Relaxed surfaces of Ga2Al3O8 (C2/m)

Miller indices refer to the conventional cell with roughly a = 9.8 Å, b = 5.8 Å, c = 5.0 Å, beta = 111.5°. A slab's termination, or an adsorbate's site, needn't be the most stable one. Unless it was free, the lattice is the bulk crystal's, which may come from another functional.

A (111) slab with N added as an adsorbate (9 Al, 6 Ga, 1 N and 24 O atoms), relaxed in RPBE with the first 24 atoms held:
40
Lattice="5.7539 0 0 1.3727 7.5517 0 0 0 22.6209" pbc="T T F"
O 4.561 4.039 5.847
O 1.276 3.979 5.907
Al 5.737 2.728 6.38
O 1.206 1.305 6.476
O 4.478 1.35 6.577
Al 5.691 0.053 7.155
O 5.995 6.088 7.243
Ga 2.822 1.664 7.415
Ga 4.36 5.1 7.398
O 2.746 6.179 7.448
Al 1.474 4.719 7.629
O 5.866 3.43 8.144
O 2.86 3.504 8.139
O 0.139 0.464 8.917
O 2.804 0.604 8.979
Al 2.892 6.817 9.354
O 4.217 5.348 9.499
Ga 5.859 2.206 9.584
O 1.641 5.298 9.617
Al 2.946 3.954 10.06
O 4.252 2.611 10.504
Ga 5.788 5.703 10.537
O 1.675 2.561 10.622
Al 3.001 1.092 10.767
O 3.104 7.311 11.165
O 5.761 7.44 11.243
O 3.081 4.397 12.038
O 5.739 4.492 12.093
Al 4.441 3.131 12.311
O 3.163 1.745 12.705
Ga 3.189 6.264 12.696
Ga 1.553 2.829 12.805
O 5.635 1.882 12.934
Al 4.648 0.329 12.966
O 1.546 6.648 13.556
Al 6.13 5.271 13.748
O 4.795 6.58 13.71
O 1.349 3.907 14.321
N 4.679 3.934 14.781
O 4.427 3.503 15.839

A (111) slab with N added as an adsorbate (9 Al, 6 Ga, 1 N and 24 O atoms, net moment 2 μB), relaxed in RPBE with the first 24 atoms held:
40
Lattice="5.7539 0 0 1.3727 7.5517 0 0 0 22.6209" pbc="T T F"
O 4.561 4.039 5.847
O 1.276 3.979 5.907
Al 5.737 2.728 6.38
O 1.206 1.305 6.476
O 4.478 1.35 6.577
Al 5.691 0.053 7.155
O 5.995 6.088 7.243
Ga 2.822 1.664 7.415
Ga 4.36 5.1 7.398
O 2.746 6.179 7.448
Al 1.474 4.719 7.629
O 5.866 3.43 8.144
O 2.86 3.504 8.139
O 0.139 0.464 8.917
O 2.804 0.604 8.979
Al 2.892 6.817 9.354
O 4.217 5.348 9.499
Ga 5.859 2.206 9.584
O 1.641 5.298 9.617
Al 2.946 3.954 10.06
O 4.252 2.611 10.504
Ga 5.788 5.703 10.537
O 1.675 2.561 10.622
Al 3.001 1.092 10.767
O 2.966 7.421 11.179
O 5.792 7.398 11.307
O 3.104 4.329 12.064
O 5.73 4.484 12.137
Al 0.182 0.205 12.217
Al 4.467 3.001 12.285
O 3.146 1.787 12.686
Ga 1.664 2.926 12.707
O 5.825 1.894 12.821
O 1.542 6.585 13.569
Ga 2.965 5.32 13.746
Al 6.045 5.278 13.778
O 1.566 4.084 14.289
O 4.533 5.533 14.564
N 4.275 1.919 16.495
O 4.84 0.954 16.808

A (111) slab with C added as an adsorbate (9 Al, 1 C, 6 Ga and 24 O atoms, net moment 1 μB), relaxed in RPBE with the first 24 atoms held:
40
Lattice="5.7539 0 0 1.3727 7.5517 0 0 0 22.6209" pbc="T T F"
O 4.561 4.039 5.847
O 1.276 3.979 5.907
Al 5.737 2.728 6.38
O 1.206 1.305 6.476
O 4.478 1.35 6.577
Al 5.691 0.053 7.155
O 5.995 6.088 7.243
Ga 2.822 1.664 7.415
Ga 4.36 5.1 7.398
O 2.746 6.179 7.448
Al 1.474 4.719 7.629
O 5.866 3.43 8.144
O 2.86 3.504 8.139
O 0.139 0.464 8.917
O 2.804 0.604 8.979
Al 2.892 6.817 9.354
O 4.217 5.348 9.499
Ga 5.859 2.206 9.584
O 1.641 5.298 9.617
Al 2.946 3.954 10.06
O 4.252 2.611 10.504
Ga 5.788 5.703 10.537
O 1.675 2.561 10.622
Al 3.001 1.092 10.767
O 3.035 7.343 11.163
O 5.664 7.387 11.38
O 3.084 4.406 11.952
O 5.753 4.517 12.18
Al 4.456 3.184 12.262
O 3.209 1.77 12.628
Ga 3.037 6.231 12.64
Ga 1.604 2.75 12.785
Al 4.658 0.458 13.049
O 5.637 1.96 12.982
O 1.377 6.604 13.531
Al 6.386 5.027 13.885
C 4.345 6.392 14.202
O 1.658 3.741 14.33
O 4.892 7.501 14.515
O 4.789 5.288 14.737

A (111) slab with O added as an adsorbate (9 Al, 6 Ga and 25 O atoms, net moment 3 μB), relaxed in RPBE with the first 24 atoms held:
40
Lattice="5.7539 0 0 1.3727 7.5517 0 0 0 22.6209" pbc="T T F"
O 4.561 4.039 5.847
O 1.276 3.979 5.907
Al 5.737 2.728 6.38
O 1.206 1.305 6.476
O 4.478 1.35 6.577
Al 5.691 0.053 7.155
O 5.995 6.088 7.243
Ga 2.822 1.664 7.415
Ga 4.36 5.1 7.398
O 2.746 6.179 7.448
Al 1.474 4.719 7.629
O 5.866 3.43 8.144
O 2.86 3.504 8.139
O 0.139 0.464 8.917
O 2.804 0.604 8.979
Al 2.892 6.817 9.354
O 4.217 5.348 9.499
Ga 5.859 2.206 9.584
O 1.641 5.298 9.617
Al 2.946 3.954 10.06
O 4.252 2.611 10.504
Ga 5.788 5.703 10.537
O 1.675 2.561 10.622
Al 3.001 1.092 10.767
O 3.117 7.304 11.174
O 5.76 7.442 11.27
O 3.097 4.39 12.088
O 5.742 4.502 12.092
Al 4.458 3.128 12.27
O 3.165 1.748 12.734
Ga 3.24 6.26 12.702
Ga 1.562 2.815 12.911
Al 4.66 0.342 12.991
O 5.618 1.91 12.977
O 1.597 6.683 13.548
Al 6.217 5.301 13.707
O 4.836 6.534 13.752
O 1.253 3.911 14.38
O 4.162 4.493 16.864
O 3.267 5.094 17.45

A (111) slab with O added as an adsorbate (9 Al, 6 Ga and 25 O atoms, net moment 1.7 μB), relaxed in RPBE with the first 24 atoms held:
40
Lattice="5.7539 0 0 1.3727 7.5517 0 0 0 22.6209" pbc="T T F"
O 4.561 4.039 5.847
O 1.276 3.979 5.907
Al 5.737 2.728 6.38
O 1.206 1.305 6.476
O 4.478 1.35 6.577
Al 5.691 0.053 7.155
O 5.995 6.088 7.243
Ga 2.822 1.664 7.415
Ga 4.36 5.1 7.398
O 2.746 6.179 7.448
Al 1.474 4.719 7.629
O 5.866 3.43 8.144
O 2.86 3.504 8.139
O 0.139 0.464 8.917
O 2.804 0.604 8.979
Al 2.892 6.817 9.354
O 4.217 5.348 9.499
Ga 5.859 2.206 9.584
O 1.641 5.298 9.617
Al 2.946 3.954 10.06
O 4.252 2.611 10.504
Ga 5.788 5.703 10.537
O 1.675 2.561 10.622
Al 3.001 1.092 10.767
O 3.1 7.311 11.141
O 5.773 7.441 11.208
O 3.07 4.424 11.959
O 5.736 4.488 12.102
Al 4.401 3.159 12.387
O 3.144 1.714 12.648
Ga 3.179 6.262 12.684
Ga 1.537 2.79 12.759
Al 4.637 0.321 12.947
O 5.631 1.87 12.91
O 1.541 6.649 13.545
O 4.792 6.595 13.657
Al 6.136 5.264 13.771
O 1.5 3.922 14.242
O 4.15 3.5 14.429
O 4.995 4.277 15.056

A (111) slab (12 Al, 8 Ga and 32 O atoms, net moment 3.9 μB), relaxed in r2SCAN:
52
Lattice="5.6488 0 0 1.3071 7.4045 0 0 0 25.4257" pbc="T T F"
O 4.428 3.924 7.049
O 1.281 3.913 7.11
Al 5.655 2.641 7.595
O 1.229 1.29 7.683
O 4.424 1.303 7.758
Al 5.626 0.011 8.326
O 5.86 5.901 8.336
Ga 2.813 1.593 8.636
O 2.682 6.049 8.625
Ga 4.266 4.922 8.7
Al 1.447 4.623 8.856
O 2.857 3.447 9.246
O 5.737 3.363 9.291
O 0.141 0.428 10.052
O 2.831 0.526 10.129
Al 2.82 6.68 10.499
O 1.574 5.183 10.741
O 4.14 5.24 10.651
Ga 5.777 2.131 10.761
Al 2.861 3.86 11.245
O 1.717 2.477 11.565
O 4.209 2.559 11.644
Ga 5.668 5.612 11.732
Al 2.934 1.093 11.904
O 2.965 7.177 12.249
O 5.579 7.298 12.427
O 3.058 4.355 12.999
O 5.672 4.476 13.176
Al 4.395 3.156 13.521
Ga 2.969 6.041 13.694
O 3.121 1.689 13.781
O 5.612 1.772 13.861
Al 4.469 0.389 14.18
Ga 1.553 2.117 14.665
O 1.413 6.471 14.684
O 4.497 6.413 14.774
Al 5.817 4.973 14.927
O 4.499 3.722 15.297
O 1.54 3.82 15.374
O 1.592 0.886 16.134
O 4.473 0.802 16.18
Al 1.541 7.03 16.569
Ga 4.371 6.731 16.726
Ga 4.517 2.656 16.79
O 5.954 5.604 16.8
Al 1.703 4.238 17.1
O 2.777 5.753 17.09
O 2.906 2.946 17.668
O 6.1 2.959 17.742
Al 1.675 1.608 17.831
O 0.4 0.336 18.316
O 2.902 0.325 18.377

A (40-1) slab (15 Al, 10 Ga and 40 O atoms, net moment 0.7 μB), relaxed in r2SCAN:
65
Lattice="5.7031 0 0 -2.8515 9.1816 0 0 0 26.02" pbc="T T F"
O 2.729 1.004 7.081
O -0.728 5.544 7.622
O 0.757 5.536 7.631
O 0.029 0.623 7.728
Ga 4.155 1.316 8.006
Al 1.492 1.333 8.171
Al 0.008 4.098 8.515
O 1.399 3.036 8.586
O 4.292 3.081 8.557
O 2.852 7.381 8.602
O 0.008 7.595 8.989
Al -1.413 6.473 9.266
Al 1.421 6.466 9.274
Ga 2.857 3.554 9.631
Ga 2.833 8.871 9.594
O 2.855 5.319 9.67
O 1.554 0.68 9.925
O 4.142 0.669 9.966
O 0.004 5.182 9.967
Al 0.005 8.498 10.539
O -1.452 7.403 10.949
O 1.455 7.391 10.96
O 0.001 2.666 11.21
O 2.849 2.7 11.27
Al 1.363 1.53 11.742
Al 4.34 1.526 11.733
Ga 0.002 4.48 11.693
O 0.004 0.319 12.136
Ga 2.857 7.595 12.133
O 2.843 0.305 12.157
O 1.528 4.88 12.622
O 4.175 4.879 12.616
Al 2.852 3.607 13.01
O 1.528 2.336 13.404
O 4.175 2.334 13.398
O -0.004 6.895 13.884
O 2.86 6.91 13.863
Ga -0.006 8.801 13.887
Ga -0.002 2.734 14.327
Al -1.363 5.685 14.278
Al 1.363 5.688 14.287
O 2.854 4.514 14.75
O -0.001 4.548 14.81
O -1.399 8.993 15.071
O 1.396 9.005 15.06
Al 2.847 7.898 15.481
O -0.004 2.032 16.053
O -1.554 6.535 16.095
O 1.561 6.545 16.054
O 2.848 1.896 16.35
Ga 2.846 3.661 16.389
Ga 0.018 7.525 16.426
Al 4.282 0.748 16.746
Al 1.413 0.741 16.754
O 2.843 8.801 17.031
O 4.304 4.178 17.434
O -0.001 9.015 17.418
Al -0.008 3.116 17.505
O 1.411 4.133 17.463
Al -1.492 5.882 17.849
Ga 1.548 5.898 18.014
O -0.029 6.592 18.292
O 0.728 1.671 18.398
O 4.947 1.679 18.389
O 2.974 6.211 18.939

A (20-1) slab (9 Al, 6 Ga and 24 O atoms, net moment 3 μB), relaxed in r2SCAN:
39
Lattice="5.7031 0 0 -2.8515 5.48 0 0 0 26.2791" pbc="T T F"
O 2.793 5.336 6.844
O 0.071 4.883 6.981
Ga -1.42 5.296 7.777
Al 1.441 5.281 7.876
O 4.195 1.31 8.882
O 1.491 1.37 8.892
Al 2.854 2.492 9.246
O -1.716 3.99 9.191
O 1.74 4.029 9.169
Ga -0.004 1.427 9.986
O -0.001 2.951 10.949
O 2.848 2.8 11.058
Al -1.377 4.168 11.099
Al 1.382 4.166 11.09
O 0.002 5.414 11.088
O 2.854 5.433 11.186
Ga 2.85 1.38 12.279
O -1.509 4.189 12.956
O 1.509 4.189 12.953
Al 0 0 13.14
O 1.342 1.291 13.326
O 4.361 1.291 13.323
Ga 0.001 4.1 14
O -0.002 0.047 15.093
O 2.849 0.066 15.191
Al 1.47 1.314 15.189
Al 4.228 1.312 15.18
O 0.003 2.68 15.221
O 2.852 2.529 15.33
Ga 2.856 4.053 16.293
Al -0.003 2.988 17.033
O 1.112 1.451 17.11
O 4.568 1.49 17.088
O 1.361 4.11 17.387
O -1.343 4.17 17.397
Al 1.411 0.199 18.403
Ga 4.272 0.184 18.502
O 2.781 0.597 19.298
O 0.058 0.144 19.435

A (100) slab (9 Al, 6 Ga and 24 O atoms, net moment 3 μB), relaxed in r2SCAN:
39
Lattice="4.9 0 0 0 5.7031 0 0 0 26.3456" pbc="T T F"
Ga 3.051 0 7.371
O 1.272 0 7.502
O 3.913 1.548 7.572
O 3.913 4.155 7.572
O 1.418 2.852 7.74
Al 0.601 1.403 8.561
Al 3.036 2.852 8.61
Al 0.601 4.3 8.561
O 4.734 0 9.57
O 2.191 1.473 9.622
O 4.676 2.852 9.629
O 2.191 4.23 9.622
Ga 3.038 0 10.346
Ga 0.028 2.852 11.468
O 3.249 0 12.188
O 0.851 1.349 12.177
O 3.194 2.852 12.155
O 0.851 4.354 12.177
Al 0 0 13.173
Al 2.45 1.487 13.173
Al 2.45 4.216 13.173
O 1.651 0 14.157
O 4.049 1.349 14.169
O 1.706 2.852 14.191
O 4.049 4.354 14.169
Ga 4.872 2.852 14.878
Ga 1.862 0 16
O 2.709 1.473 16.724
O 0.224 2.852 16.716
O 2.709 4.23 16.724
O 0.166 0 16.776
Al 1.864 2.852 17.736
Al 4.299 1.403 17.785
Al 4.299 4.3 17.785
O 3.482 2.852 18.606
O 3.628 0 18.844
O 0.987 1.548 18.774
O 0.987 4.155 18.774
Ga 1.849 0 18.974

A (22-1) slab (15 Al, 10 Ga and 40 O atoms, net moment 5 μB), relaxed in r2SCAN:
65
Lattice="5.6488 0 0 -0.3736 9.607 0 0 0 25.5538" pbc="T T F"
O 4.655 2.449 6.75
O 2.482 4.424 7.149
O 0.838 9.596 7.125
O 0.466 6.656 7.196
Ga 5.497 1.181 7.621
Al 3.534 3.238 7.796
O 4.033 9.082 7.914
Al -0.063 8.159 7.994
Al 1.489 5.481 8.062
Ga 2.698 0.133 8.293
O 2.98 1.851 8.903
O 0.95 4.093 9.086
O 2.427 6.463 9.234
O 4.239 3.99 9.3
O -0.26 6.749 9.263
O 1.069 8.814 9.429
O 5.54 1.453 9.467
Ga 3.975 5.728 9.938
Al 4.163 2.399 10.341
Al 1.215 7.236 10.484
Al 0.269 0.133 10.611
Ga 1.293 3.943 10.931
O -0.228 8.1 11.389
O 4.372 0.855 11.538
O 2.907 3.218 11.458
O 1.269 5.701 11.506
O 2.485 7.93 11.64
O 5.43 3.159 11.697
O 1.349 0.928 11.753
O 3.94 5.588 11.774
Ga 2.869 0.057 12.323
Al 2.507 6.39 12.686
Al 4.077 4.013 12.777
Al -0.002 1.636 12.868
Ga 5.285 7.969 13.23
O 4.214 2.439 13.78
O 1.156 7.098 13.801
O 0.021 0.096 13.914
O 2.724 4.867 13.857
O 1.236 2.325 14.048
O 3.782 7.171 14.016
O 5.247 4.808 14.096
O 2.359 9.533 14.165
Ga 1.212 4.083 14.623
Al 2.237 7.894 14.943
Al 1.29 0.79 15.069
Al 3.991 5.627 15.213
Ga 4.179 2.298 15.616
O 2.614 6.573 16.086
O 1.062 8.819 16.124
O 2.766 1.277 16.291
O 0.078 1.563 16.32
O 3.915 4.036 16.254
O 1.555 3.933 16.468
O 5.174 6.175 16.651
Ga -0.193 7.893 17.26
Al 1.016 2.545 17.492
O 3.748 8.551 17.64
Al 2.194 9.474 17.56
Al 4.62 4.789 17.758
Ga 2.657 6.846 17.933
O 2.039 1.37 18.358
O 0.023 3.602 18.405
O 1.294 8.037 18.429
O 3.499 5.577 18.803

A (10-1) slab (15 Al, 10 Ga and 40 O atoms, net moment 5 μB), relaxed in r2SCAN:
65
Lattice="5.7031 0 0 0 9.1437 0 0 0 25.066" pbc="T T F"
O 0 3.929 6.77
O 1.383 8.297 7.028
O 4.32 8.297 7.028
O 2.852 3.511 7.165
Al 1.392 4.52 7.696
Al 4.311 4.52 7.696
Al 0 9.113 7.821
Ga 2.852 7.621 7.933
O 0 5.712 8.235
O 2.852 5.741 8.151
O 1.368 1.043 8.401
O 4.335 1.043 8.401
Ga 2.852 2.249 8.571
O 1.535 3.707 9.374
O 4.168 3.707 9.374
O 0 8.335 9.515
O 2.852 8.31 9.616
Ga 0 6.513 9.939
Al 2.852 4.949 10.148
Al 1.475 0.23 10.182
Al 4.228 0.23 10.182
Ga 0 3.247 10.387
O 2.852 1.51 10.55
O 0 1.41 10.728
O 1.507 5.97 10.795
O 4.196 5.97 10.795
O 2.852 4.148 11.876
O 1.356 8.725 11.871
O 4.347 8.725 11.871
O 0 4.121 11.978
Ga 2.852 2.337 12.305
Al 0 0.684 12.533
Al 1.362 5.256 12.533
Al 4.341 5.256 12.533
Ga 2.852 8.175 12.761
O 0 6.391 13.088
O 1.356 1.786 13.195
O 4.347 1.786 13.195
O 2.852 6.364 13.19
O 1.507 4.541 14.271
O 4.196 4.541 14.271
O 0 9.101 14.338
O 2.852 9.001 14.516
Ga 0 7.264 14.679
Al 1.475 1.137 14.884
Al 4.228 1.137 14.884
Al 2.852 5.562 14.918
Ga 0 3.999 15.127
O 2.852 2.201 15.45
O 0 2.177 15.551
O 1.535 6.804 15.692
O 4.168 6.804 15.692
Ga 2.852 8.262 16.495
O 1.368 0.324 16.665
O 4.335 0.324 16.665
O 0 4.799 16.831
O 2.852 4.771 16.914
Ga 2.852 2.89 17.133
Al 0 1.398 17.245
Al 1.392 5.991 17.37
Al 4.311 5.991 17.37
O 2.852 7 17.901
O 1.383 2.214 18.038
O 4.32 2.214 18.038
O 0 6.583 18.296

A (40-1) slab (15 Al, 10 Ga and 40 O atoms, net moment 5 μB), relaxed in r2SCAN with the first 26 atoms held:
65
Lattice="5.7031 0 0 -2.8515 9.1816 0 0 0 26.7729" pbc="T T F"
O 1.506 3.684 11.265
O 4.197 3.684 11.265
O 0 8.2 11.514
O 2.852 8.235 11.561
Ga 2.852 0.857 11.802
Al -1.372 7.05 12.034
Al 1.372 7.05 12.034
Ga 0 4.062 12.267
O 2.852 5.865 12.508
O 0 5.9 12.555
O 1.346 1.235 12.803
O 4.357 1.235 12.803
Al 0 0 13.242
O -1.506 7.947 13.681
O 1.506 7.947 13.681
O 2.852 3.282 13.93
O 0 3.316 13.977
Ga 2.852 5.12 14.218
Al 1.479 2.131 14.45
Al 4.224 2.131 14.45
Ga 0 8.325 14.683
O 0 0.947 14.924
O 2.852 0.981 14.971
O -1.346 5.497 15.219
O 1.346 5.497 15.219
Al 0 4.263 15.658
O 1.584 1.811 7.914
O 4.119 1.811 7.914
Ga 0 0.821 8.202
Al 2.852 0.575 8.593
O -1.51 8.619 8.64
O 1.51 8.619 8.64
O 0 4.06 8.904
O 2.852 4.021 9.196
Al 1.438 2.923 9.501
Al 4.265 2.923 9.501
Ga 0 5.659 9.635
Ga 2.852 7.793 9.698
O 0 1.788 9.874
O 2.852 1.579 10.11
O -1.589 6.298 10.281
O 1.589 6.298 10.281
Al 2.852 4.819 10.848
O 1.361 3.038 16.093
O 4.342 3.038 16.093
O 2.852 7.489 16.416
O 0 7.594 16.419
Ga 0 0.142 16.569
Al -1.447 6.353 16.948
Al 1.447 6.353 16.948
Ga 2.852 3.406 17.171
O 0 5.223 17.241
O 2.852 5.23 17.394
O 1.446 0.516 17.639
O 4.257 0.516 17.639
Al 0 8.494 18.162
O -1.316 7.237 18.614
O 1.316 7.237 18.614
O 2.852 2.618 18.823
Ga 2.852 7.976 19.15
Al 1.489 1.421 19.203
Al 4.214 1.421 19.203
O 0 2.451 19.354
O 2.852 0.354 19.749
O 0 0.415 20.012
